Relaxed structures: Al3La on amorphous ZrO2

The learned potential PET-MAD made the oxide and the electrode by melting and quenching. DFT then relaxed the atoms toward forces of 0.1 eV/Å.

A periodic stack of oxide and electrode (Al42La14O84Zr42), relaxed in r2SCAN:
182
Lattice="10.5 0 0 0 10.5 0 0 0 27.4227" pbc="T T T"
O 10.087 8.418 0.033
Zr 6.49 8.377 0.16
Zr 7.763 1.732 0.403
Zr 3.818 10.4 0.441
O 0.042 5.349 0.472
Zr 3.415 3.348 0.612
O 7.111 10.307 0.82
O 5.68 6.51 0.886
O 6.873 3.639 1.097
Zr 9.55 6.843 1.208
O 1.556 2.74 1.282
O 9.421 2.767 1.362
O 4.789 8.855 1.413
O 1.952 10.143 1.391
O 9.969 0.214 1.764
O 4.406 1.494 1.766
O 2.312 7.378 1.757
O 7.823 8.097 1.85
O 3.803 4.777 2.009
Zr 4.17 7.058 2.287
O 8.551 5.537 2.509
O 7.51 1.521 2.586
Zr 8.217 9.912 2.581
Zr 0.603 1.811 2.767
Zr 7.981 3.575 2.875
Zr 1.523 8.756 3.021
O 10.188 7.628 3.084
Zr 5.518 1.22 3.513
O 3.446 8.584 3.716
O 5.969 3.261 3.793
O 6.476 9.947 3.753
O 2.236 2.848 3.892
O 9.795 2.923 3.899
O 1.199 0.205 3.984
Zr 3.643 4.386 4.012
O 5.044 6.164 4.119
Zr 8.831 6.495 4.319
O 2.374 5.8 4.387
O 9.02 9.967 4.528
O 4.022 0.675 4.819
O 7.987 4.529 4.762
O 7.487 7.583 5.29
O 1.299 8.419 5.287
O 6.661 1.37 5.612
O 10.133 5.786 5.641
Zr 3.464 9.261 5.616
Zr 2.585 1.959 5.736
O 4.254 3.359 5.72
Zr 7.271 9.928 5.723
Zr 6.483 3.443 5.858
Zr 9.939 3.578 5.855
Zr 5.577 6.882 5.923
Zr 0.17 10.158 5.893
O 0.374 1.716 6.053
Zr 1.664 6.334 6.182
O 5.459 9.004 6.166
O 3.582 7.274 6.338
O 1.452 4.116 6.362
O 2.285 0.052 6.686
O 6.226 5.232 6.84
O 8.299 3.393 6.987
O 8.862 9.903 7.046
Al 2.056 3.664 8.036
La 8.04 5.203 8.709
Al 9.577 9.637 8.691
Al 0.72 7.567 8.962
La 2.034 0.517 9.061
Al 2.856 6.007 9.067
Al 7.343 8.211 9.491
Al 10.433 3.233 9.745
Al 5.29 6.748 9.773
Al 4.992 9.583 9.797
Al 7.382 0.198 10.405
Al 9.908 0.877 10.698
Al 2.841 3.658 10.657
Al 7.803 2.814 10.869
Al 5.51 4.231 10.851
Al 0.869 5.534 10.861
La 9.68 8.176 11.586
Al 7.062 6.209 11.831
La 3.123 7.89 11.855
Al 6.403 8.841 12.008
La 4.756 1.35 12.115
Al 0.936 2.779 12.273
Al 1.445 0.103 12.426
Al 9.187 4.68 12.389
Al 0.871 6.202 13.472
La 8.717 1.038 13.731
Al 6.661 3.731 13.67
Al 5.518 6.895 13.831
La 3.466 4.401 13.897
Al 0.891 8.858 14.402
Al 5.897 9.627 14.366
Al 3.301 10.111 14.488
Al 0.086 3.869 14.649
Al 1.351 1.423 14.821
La 8.569 7.089 14.902
Al 8.249 3.665 15.884
Al 1.412 5.661 16.085
La 5.38 1.788 16.183
Al 5.997 5.131 16.198
La 4.107 7.76 16.413
Al 7.412 9.578 16.505
Al 9.992 10.19 16.476
Al 0.882 8.05 16.993
Al 2.315 0.001 17.182
Al 3.517 4.526 17.176
Al 7.2 7.042 17.73
La 0.412 2.726 17.752
Al 9.602 5.649 17.769
Al 7.94 0.939 18.358
Al 7.518 3.754 18.455
Al 5.836 9.55 18.556
Al 1.895 6.276 18.897
Al 3.149 8.717 19.306
La 4.126 1.727 19.393
La 9.54 8.567 19.538
La 5.075 5.747 19.694
O 0.304 3.045 20.14
O 2.301 5.086 20.358
O 4.823 3.602 20.769
Zr 0.122 4.968 20.956
O 9.343 6.503 21.076
O 3.041 9.172 21.082
Zr 6.835 10.391 21.136
O 10.341 10.446 21.147
O 7.816 8.661 21.18
O 7.614 1.748 21.346
Zr 9.63 1.888 21.253
O 5.082 0.843 21.447
O 2.756 1.996 21.465
Zr 2.451 7.105 21.666
Zr 6.476 3.316 21.945
O 4.123 5.98 22.034
Zr 3.118 3.899 22.051
O 9.396 3.724 22.334
Zr 3.462 0.225 22.445
Zr 8.027 7.074 22.443
O 6.987 5.189 22.461
O 1.421 5.334 22.649
O 1.37 8.245 23.023
Zr 0.024 9.835 23.045
O 6.1 7.569 23.099
O 4.86 3.847 23.346
O 9.456 1.066 23.429
O 6.724 10.284 23.433
O 9.041 8.55 23.522
O 1.733 0.417 23.604
O 3.822 9.1 23.828
O 7.177 2.555 23.878
Zr 5.254 5.948 23.947
O 2.436 3.348 23.988
O 4.223 1.298 24.142
O 8.744 6.194 24.259
Zr 8.557 4.179 24.353
O 3.258 6.474 24.606
Zr 5.699 8.976 24.621
Zr 7.997 0.666 24.776
Zr 1.662 5.133 24.85
Zr 2.163 8.37 24.902
Zr 2.326 1.662 25.101
Zr 5.335 2.732 25.139
O 10.452 4.067 25.065
O 6.563 4.711 25.079
O 0.175 9.437 25.212
O 0.768 6.897 25.399
Zr 9.305 7.796 25.491
O 5.725 7.151 25.638
O 7.625 9.124 25.714
O 6.598 1.535 26.12
O 2.387 9.886 26.318
O 0.87 1.648 26.431
O 8.44 3.632 26.438
O 5.092 9.613 26.46
O 9.069 0.793 26.559
O 3.749 1.749 26.637
O 2.133 4.101 26.572
O 4.855 4.069 26.689
O 8.105 6.706 27.02
Zr 6.645 5.106 27.133
Zr 0.021 3.531 27.172
Zr 0.402 10.287 27.235

A periodic stack of oxide and electrode (Al42La14O84Zr42), relaxed in r2SCAN:
182
Lattice="10.5 0 0 0 10.5 0 0 0 26.798" pbc="T T T"
Zr 3.329 8.444 0.02
Zr 7.951 2.194 0.07
O 3.983 3.033 0.062
Zr 6.266 6.113 0.079
O 0.612 0.759 0.435
O 4.237 6.415 0.562
Zr 2.11 2.146 0.717
O 5.999 1.499 0.761
O 8.421 0.38 0.884
O 6.579 4.194 0.914
O 6.527 8.846 1.203
O 7.991 6.471 1.292
O 1.998 7.081 1.252
O 2.163 4.024 1.659
O 9.321 8.761 1.742
O 3.505 1.121 1.914
Zr 5.028 3.269 1.856
Zr 8.719 4.638 1.97
Zr 5.326 10.406 1.97
O 8.656 2.507 2.071
Zr 9.958 0.405 2.205
O 3.9 8.82 2.176
O 0.023 5.442 2.406
Zr 0.368 7.539 2.638
O 0.998 1.805 2.67
Zr 3.752 6.818 2.793
O 5.873 6.797 2.786
O 0.998 9.606 2.808
Zr 7.493 8.025 2.891
O 4.428 4.797 2.992
O 5.703 2.051 3.326
O 6.717 9.901 3.443
Zr 1.173 3.745 3.544
O 7.356 4.386 3.541
Zr 2.393 0.436 3.661
O 1.92 7.131 3.871
O 9.248 7.448 3.975
O 9.249 0.695 4.144
Zr 7.943 2.344 4.163
O 2.865 2.422 4.245
O 9.78 3.517 4.163
Zr 6.054 5.616 4.558
O 4.154 10.479 4.692
O 4.168 6.556 4.934
O 6.832 7.744 4.919
Zr 4.624 2.221 5.282
O 1.526 4.62 5.281
O 1.449 0.08 5.45
Zr 6.502 9.835 5.504
O 6.601 1.334 5.588
O 5.311 4.056 5.702
Zr 2.267 6.426 5.81
O 7.61 5.609 6.095
Zr 8.651 7.375 6.065
Zr 10.058 0.569 6.199
O 0.031 6.69 6.347
O 8.385 9.497 6.293
La 9.9 4.166 6.573
Zr 3.212 9.958 6.681
O 2.329 8.179 6.804
O 3.632 1.507 6.89
O 0.413 2.149 6.988
O 5.215 9.403 6.991
La 5.683 5.205 7.833
La 0.746 7.635 8.59
La 2.216 2.174 8.655
Al 2.493 5.186 8.759
La 6.015 9.401 9.205
Al 8.306 6.745 9.328
Al 5.954 2.463 9.526
Al 0.207 0.006 9.637
Al 10.446 4.509 9.894
Al 2.888 9.815 9.892
Al 7.795 4.236 10.063
Al 3.734 7.107 10.242
Al 4.251 4.272 10.63
Al 6.23 6.27 10.914
Al 9.301 8.76 10.99
Al 4.43 1.253 11.309
La 8.456 1.423 11.395
Al 1.879 5.359 11.569
Al 1.52 8.002 11.623
Al 4.239 9.1 12.066
Al 0.366 3.235 12.263
Al 6.922 8.474 12.278
Al 6.268 3.55 12.48
La 9.171 5.97 12.556
La 1.599 0.369 12.841
Al 3.293 3.151 12.935
La 4.569 6.321 13.654
Al 9.236 9.145 13.759
Al 8.563 3.227 13.972
La 5.923 0.334 14.182
Al 1.387 7.545 14.256
Al 7.215 7.78 14.904
Al 9.385 0.965 14.965
Al 3.249 9.163 15.069
La 1.261 4.231 15.169
Al 4.853 3.268 15.268
Al 7.621 5.141 15.604
Al 9.704 7.174 15.624
Al 2.852 1.326 15.772
Al 0.7 9.641 15.961
Al 7.435 2.18 16.292
Al 4.032 5.411 16.724
Al 5.103 8.301 16.731
Al 5.19 0.965 17.186
Al 10.376 1.849 17.358
La 8.223 9.585 17.514
Al 5.666 3.733 17.779
Al 3.066 9.956 17.816
Al 8.852 6.204 17.869
La 1.579 7.151 18.06
Al 6.224 6.381 18.204
Al 0.201 4.368 18.258
Al 8.184 3.627 18.424
Al 0.657 10.266 18.847
La 2.862 2.66 18.897
Zr 6.366 1.31 19.746
O 7.846 10.35 19.836
O 5.418 6.583 19.888
O 7.898 2.706 19.982
O 3.024 4.619 20.443
O 1.373 6.964 20.508
Zr 5.048 4.636 20.554
O 4.861 2.475 20.697
O 0.343 10.015 20.708
O 7.652 7.893 20.985
Zr 5.596 8.278 20.999
O 5.387 10.324 20.961
O 0.27 2.899 21.145
Zr 1.133 4.988 21.093
O 9.515 5.2 21.42
Zr 8.865 9.584 21.395
Zr 8.8 3.23 21.68
Zr 1.768 8.565 21.742
O 2.733 10.469 21.726
O 3.768 7.899 21.826
O 6.996 4.757 21.9
Zr 0.976 1.167 22.053
O 9.234 1.07 22.276
Zr 4.335 1.166 22.259
O 2.647 2.412 22.269
Zr 8.264 6.459 22.307
O 9.875 7.925 22.375
O 6.707 2.061 22.534
O 4.563 4.88 22.639
O 5.993 7.403 22.923
O 7.556 9.669 23.048
O 0.965 4.473 23.344
O 1.919 7.217 23.355
O 0.849 9.752 23.381
Zr 3.9 6.568 23.531
O 8.532 3.568 23.726
Zr 6.18 3.854 23.676
Zr 7.855 1.047 23.9
O 0.815 1.863 23.945
O 4.921 0.084 23.958
O 4.45 2.632 24.022
Zr 2.432 3.25 24.175
O 9.167 6.243 24.174
Zr 0.219 7.708 24.398
Zr 6.046 8.889 24.393
Zr 10.019 4.478 24.915
O 3.133 5.185 24.967
O 6.129 5.242 25.1
O 4.336 7.856 25.059
Zr 0.684 0.275 25.239
O 6.67 2.371 25.198
O 9.226 1.432 25.378
O 9.701 9.147 25.417
O 7.04 10.326 25.509
O 2.639 1.305 25.598
Zr 4.83 1.348 25.738
O 7.068 7.674 25.705
O 0.607 6.151 25.803
O 1.744 8.92 25.789
O 1.259 3.596 25.999
O 9.035 4.022 26.718
O 4.504 10.052 26.725
Zr 2.218 5.338 26.775
Zr 8.183 9.069 26.761

A periodic stack of oxide and electrode (Al42La14O84Zr42), relaxed in r2SCAN:
182
Lattice="10.5 0 0 0 10.5 0 0 0 26.5607" pbc="T T T"
Zr 4.016 7.101 0.241
Zr 8.896 8.917 0.157
O 4.276 2.252 0.282
Zr 9.872 3.795 0.448
O 2.473 10.422 0.387
O 5.116 8.851 0.46
O 8.377 2.198 0.631
O 1.303 2.579 0.583
Zr 6.861 5.527 0.742
O 0.595 5.236 0.876
O 10.368 10.471 0.857
O 7.663 7.514 1.128
Zr 6.35 2.24 1.167
O 2.411 7.673 1.299
O 5.158 6.249 1.643
O 10.225 8.059 1.556
O 7.952 10.044 1.627
O 3.012 4.311 1.691
Zr 1.372 9.364 1.85
O 5.38 0.588 1.924
O 8.482 5.06 1.969
O 6.117 4.017 2.174
Zr 6.244 9.014 2.269
Zr 9.33 1.071 2.389
Zr 1.606 6.014 2.351
O 10.107 2.944 2.48
Zr 1.782 2.726 2.76
O 1.198 0.693 2.883
Zr 8.835 7.03 2.938
O 7.521 1.942 3.113
O 4.381 9.213 3.188
Zr 4.315 4.712 3.343
O 3.807 2.464 3.443
O 3.382 6.545 3.52
O 0.209 6.491 3.643
O 6.901 7.631 3.589
Zr 7.71 3.994 3.688
O 1.762 4.457 3.782
O 1.5 8.825 3.901
Zr 4.679 0.694 4.038
O 6.623 10.142 4.238
O 9.53 0.618 4.361
O 9.175 8.394 4.418
O 5.938 4.356 4.592
O 8.388 5.651 4.577
Zr 3.479 8.187 4.708
O 1.336 2.259 4.922
Zr 1.09 0.224 4.997
O 3.171 10.421 5.123
Zr 7.732 1.113 5.282
O 3.688 4.724 5.389
O 5.696 1.738 5.547
O 8.273 3.119 5.495
Zr 0.181 7.38 5.524
Zr 7.364 8.45 5.533
O 5.203 8.146 5.813
Zr 1.797 4.018 5.881
O 0.198 5.339 6.105
O 2.235 7.273 6.131
Zr 5.057 3.541 6.33
O 0.491 9.341 6.443
Zr 8.614 5.001 6.649
O 8.895 7.188 6.638
O 7.899 10.154 6.63
O 3.244 2.859 6.93
O 6.573 4.44 7.336
Al 5.421 7.878 7.644
Al 2.79 7.128 7.846
Al 1.21 9.702 8.076
Al 10.357 3.571 8.399
Al 6.303 5.481 8.809
La 8.492 7.879 8.811
La 2.391 2.051 8.861
Al 3.833 9.684 8.992
La 8.431 1.268 9.42
Al 1.659 5.27 9.466
Al 8.65 4.822 9.863
Al 4.483 7.344 10.193
Al 1.562 7.908 10.159
Al 4.31 4.487 10.29
Al 4.997 1.387 10.507
Al 6.16 9.421 10.619
Al 0.455 10.212 10.562
Al 6.697 3.411 11.048
Al 0.357 3.533 11.149
Al 10.086 6.34 11.513
Al 8.664 9.293 11.6
Al 2.835 2.65 11.935
La 6.703 6.5 12.263
La 3.337 9.706 12.301
La 2.674 6.082 12.363
Al 8.689 3.802 12.833
Al 4.865 3.901 13.087
Al 0.484 8.39 13.224
La 10.277 1.032 13.3
La 6.467 1.24 13.538
Al 8.154 8.831 14.053
Al 3.117 1.76 14.35
La 1.308 4.446 14.314
Al 9.184 6.281 14.276
Al 5.392 8.425 14.51
Al 4.8 5.878 14.988
Al 7.234 4.428 15.186
Al 2.542 7.622 15.268
Al 1.584 10.194 15.365
Al 9.209 2.745 15.664
Al 4.772 3.261 15.807
Al 4.223 10.318 15.796
Al 7.972 0.101 15.947
Al 7.216 7.007 16.006
Al 9.951 8.363 16.009
Al 3.06 5.439 16.988
Al 4.794 7.791 17.157
Al 10.124 0.509 17.273
Al 6.251 1.524 17.368
La 10.025 5.379 17.477
La 2.33 2.236 17.574
La 1.729 8.807 18.257
Al 4.601 10.304 18.403
Al 8.604 2.518 18.507
La 6.179 4.822 18.492
La 8.116 8.595 18.8
O 0.59 4.864 19.75
O 8.13 6.239 19.74
O 10.391 8.799 19.768
O 2.955 2.87 19.857
Zr 2.704 4.905 20.078
O 2.241 7.049 20.123
O 4.645 10.158 20.221
O 4.717 5.798 20.323
O 6.3 8.135 20.315
O 9.056 2.356 20.357
Zr 4.179 7.962 20.421
O 8.096 10.308 20.509
Zr 10.165 0.434 20.553
Zr 2.912 0.925 20.592
Zr 9.281 4.752 20.654
O 7.088 4.265 21.028
Zr 0.725 7.828 21.359
O 2.372 9.484 21.362
Zr 6.344 10.009 21.442
O 5.861 1.505 21.489
Zr 6.545 6.367 21.468
O 1.058 1.608 21.666
Zr 7.499 2.423 21.829
O 9.906 6.459 21.971
O 2.404 4.516 22.153
O 10.243 9.495 22.2
O 4.747 8.772 22.393
O 9.675 3.848 22.554
O 7.219 8.377 22.707
Zr 1.066 3.209 23.026
O 1.999 7.409 22.959
O 7.921 0.62 23.123
O 5.076 6.194 23.112
O 7.579 5.765 23.305
Zr 2.921 9.212 23.411
Zr 8.856 9.228 23.597
O 7.183 3.031 23.766
Zr 2.981 5.813 23.856
Zr 9.541 5.762 24.039
Zr 6.078 4.684 24.338
O 0.977 4.989 24.262
Zr 5.765 8.147 24.277
O 4.14 4.073 24.387
O 1.531 10.203 24.363
O 4.577 10.015 24.551
O 2.046 2.358 24.657
O 9.644 7.688 24.749
O 3.697 7.694 24.781
Zr 8.032 1.635 25.008
O 9.956 2.525 25.173
O 7.356 8.917 25.244
O 9.381 10.475 25.21
O 5.905 6.437 25.618
Zr 0.838 0.936 25.712
O 8.722 5.054 25.796
O 2.975 5.59 25.942
O 6.397 1.047 25.989
Zr 2.964 3.545 26.164
O 6.37 3.87 26.217
Zr 4.454 0.208 26.422
